Relaxed structures from a DFT study of SnCl4 adsorbed on amorphous HfO2 with 6.7 OH per nm²

They can include metastable forms and reference structures, such as a clean host or a free molecule. Learned potentials proposed many of the starting structures, and made any amorphous part.

A slab (Cl4H14Hf28O63Sn), relaxed in r2SCAN+rVV10 with the first 49 atoms held:
110
Lattice="11.0452 0 0 -0.3012 10.8186 0 0 0 34" pbc="T T F"
H 3.936 6.808 5
O 4.146 7.473 5.655
H 0.503 1.544 6.021
H 2.618 3.776 6.006
O 1.034 0.885 6.479
O 1.971 3.436 6.627
H 6.892 8.544 6.691
O 1.544 9.102 6.869
O 9.528 8.735 7.066
Hf 3.057 7.979 7.209
H 4.377 10.627 7.22
O 2.018 6.307 7.3
O 4.565 9.685 7.311
O 6.901 8.257 7.61
Hf -0.088 9.996 7.559
O 10.165 4.413 7.75
Hf 2.333 1.742 7.914
O 4.261 1.958 7.916
Hf 1.026 4.792 7.981
H 6.879 6.044 7.958
O 9.872 0.572 8.287
O 6.962 5.309 8.578
O 7.571 2.533 8.751
Hf 8.725 8.243 8.782
O 1.72 0.124 8.932
Hf 5.617 9.168 9.042
O 1.548 3.061 9.13
Hf 8.717 4.309 9.109
O 3.958 7.954 9.117
Hf 5.618 2.347 9.356
O 9.403 6.454 9.389
O 10.53 9.066 9.431
O 5.564 0.263 9.567
Hf 8.797 1.012 9.78
O 7.66 9.826 9.836
O 0.983 5.385 9.872
O 5.046 4.194 9.951
O 6.887 7.56 9.973
O 9.74 2.813 10.215
Hf 6.206 5.764 10.69
O 1.466 8.172 10.661
Hf 0.733 10.249 10.7
Hf -0.152 6.857 10.828
Hf 0.517 3.438 10.92
O 7.726 4.499 10.956
O 4.279 2.079 11.061
O 6.846 1.814 11.203
Hf 3.387 7.977 11.179
O 5.192 9.052 11.168
O 9.952 0.17 11.263
O 0.978 1.476 11.333
O 4.179 6.118 11.328
Hf 5.163 0.306 11.643
O 10.291 5.038 11.582
O 2.8 10.181 11.553
Hf 4.016 4.005 11.755
O 9.399 8.114 11.797
Hf 7.381 8.683 11.765
O 2.084 3.862 12.16
O 6.783 6.847 12.488
O 6.692 10.448 12.512
Hf 7.475 3.123 12.604
O 5.766 4.244 12.588
O 0.451 9.913 12.727
O 0.403 6.867 12.893
Hf 10.782 1.064 12.982
O -0.084 3.152 13.211
O 3.027 8.12 13.244
O 8.851 1.728 13.281
O 4.428 0.183 13.534
Hf 10.227 5.153 13.564
O 8.276 4.704 13.782
Hf 10.157 8.609 13.751
Hf 2.253 10.098 13.762
H 5.775 4.86 13.859
O 7.9 8.743 13.897
O 6.518 1.862 14.032
O 3.2 5.21 13.974
O 1.563 1.233 14.06
Hf 7.908 0.146 14.165
Hf 1.84 3.323 14.158
O 3.882 2.889 14.305
Hf 7.438 6.64 14.411
Hf 1.922 6.815 14.363
O 9.612 10.521 14.378
O 9.475 6.844 14.539
O 0.75 5.048 14.8
O 5.856 5.291 14.794
O 0.989 8.623 14.845
Hf 4.916 1.366 15.104
H 5.898 8.607 15.626
Hf 4.163 4.702 15.727
O 3.137 10.695 15.689
O 6.595 0.055 15.803
O 6.137 7.683 15.783
O 2.972 6.465 16.138
O 2.375 3.596 16.235
H 2.723 10.508 16.536
O 5.122 2.905 16.573
H 6.503 10.419 16.642
H 1.705 4.122 16.686
H 3.173 7.046 16.891
Cl 8.069 5.824 16.977
H 5.92 3.046 17.09
O 5.025 5.56 17.496
Sn 6.242 7.271 17.848
Cl 4.232 8.583 18.136
Cl 7.687 9.2 18.05
H 5.115 5.044 18.308
Cl 6.459 6.473 20.057

A slab (Cl4H14Hf28O63Sn), relaxed in r2SCAN+rVV10 with the first 49 atoms held:
110
Lattice="11.0452 0 0 -0.3012 10.8186 0 0 0 34" pbc="T T F"
H 3.936 6.808 5
O 4.146 7.473 5.655
H 0.503 1.544 6.021
H 2.618 3.776 6.006
O 1.034 0.885 6.479
O 1.971 3.436 6.627
H 6.892 8.544 6.691
O 1.544 9.102 6.869
O 9.528 8.735 7.066
Hf 3.057 7.979 7.209
H 4.377 10.627 7.22
O 2.018 6.307 7.3
O 4.565 9.685 7.311
O 6.901 8.257 7.61
Hf -0.088 9.996 7.559
O 10.165 4.413 7.75
Hf 2.333 1.742 7.914
O 4.261 1.958 7.916
Hf 1.026 4.792 7.981
H 6.879 6.044 7.958
O 9.872 0.572 8.287
O 6.962 5.309 8.578
O 7.571 2.533 8.751
Hf 8.725 8.243 8.782
O 1.72 0.124 8.932
Hf 5.617 9.168 9.042
O 1.548 3.061 9.13
Hf 8.717 4.309 9.109
O 3.958 7.954 9.117
Hf 5.618 2.347 9.356
O 9.403 6.454 9.389
O 10.53 9.066 9.431
O 5.564 0.263 9.567
Hf 8.797 1.012 9.78
O 7.66 9.826 9.836
O 0.983 5.385 9.872
O 5.046 4.194 9.951
O 6.887 7.56 9.973
O 9.74 2.813 10.215
Hf 6.206 5.764 10.69
O 1.466 8.172 10.661
Hf 0.733 10.249 10.7
Hf -0.152 6.857 10.828
Hf 0.517 3.438 10.92
O 7.726 4.499 10.956
O 4.279 2.079 11.061
O 6.846 1.814 11.203
Hf 3.387 7.977 11.179
O 5.192 9.052 11.168
O 9.968 0.162 11.231
O 0.989 1.478 11.319
O 4.192 6.116 11.341
O 2.817 10.177 11.539
Hf 5.136 0.294 11.65
O 10.286 5.041 11.581
Hf 7.385 8.709 11.746
Hf 4.019 3.994 11.775
O 9.401 8.103 11.793
O 2.083 3.868 12.159
O 6.776 6.87 12.462
O 6.677 10.443 12.543
Hf 7.471 3.113 12.62
O 5.765 4.199 12.641
O 0.469 9.897 12.703
Hf 10.772 1.071 12.948
O 0.385 6.866 12.895
O 10.948 3.155 13.197
O 8.828 1.706 13.253
O 3.05 8.139 13.257
O 4.394 0.265 13.534
Hf 10.224 5.14 13.564
Hf 10.181 8.586 13.742
O 8.259 4.721 13.793
Hf 2.239 10.13 13.752
H 5.767 4.961 13.863
O 7.918 8.716 13.879
O 1.533 1.237 14.046
O 3.211 5.235 13.959
Hf 7.93 0.113 14.214
Hf 1.859 3.312 14.159
O 9.647 10.499 14.249
O 6.612 1.783 14.301
O 3.873 2.848 14.267
Hf 1.915 6.81 14.342
Hf 7.458 6.695 14.358
O 9.481 6.822 14.618
H 5.268 9.579 14.746
O 0.752 5.04 14.781
O 5.83 5.472 14.752
O 0.982 8.622 14.831
Hf 4.879 1.388 15.214
O 5.815 10.123 15.331
O 3.045 10.715 15.667
Hf 4.162 4.815 15.758
O 2.388 3.637 16.22
O 2.821 6.452 16.178
O 6.642 7.537 16.171
O 5.114 3.097 16.46
H 2.696 10.454 16.524
H 1.702 4.169 16.641
H 6.116 6.798 16.657
H 3.084 7.131 16.825
Cl 8.323 10.467 16.757
H 5.657 3.171 17.248
O 5.19 5.702 17.299
Sn 6.224 9.268 17.252
Cl 5.663 0.709 17.832
Cl 3.968 8.604 17.895
H 4.815 6.155 18.059
Cl 7.111 8.5 19.275
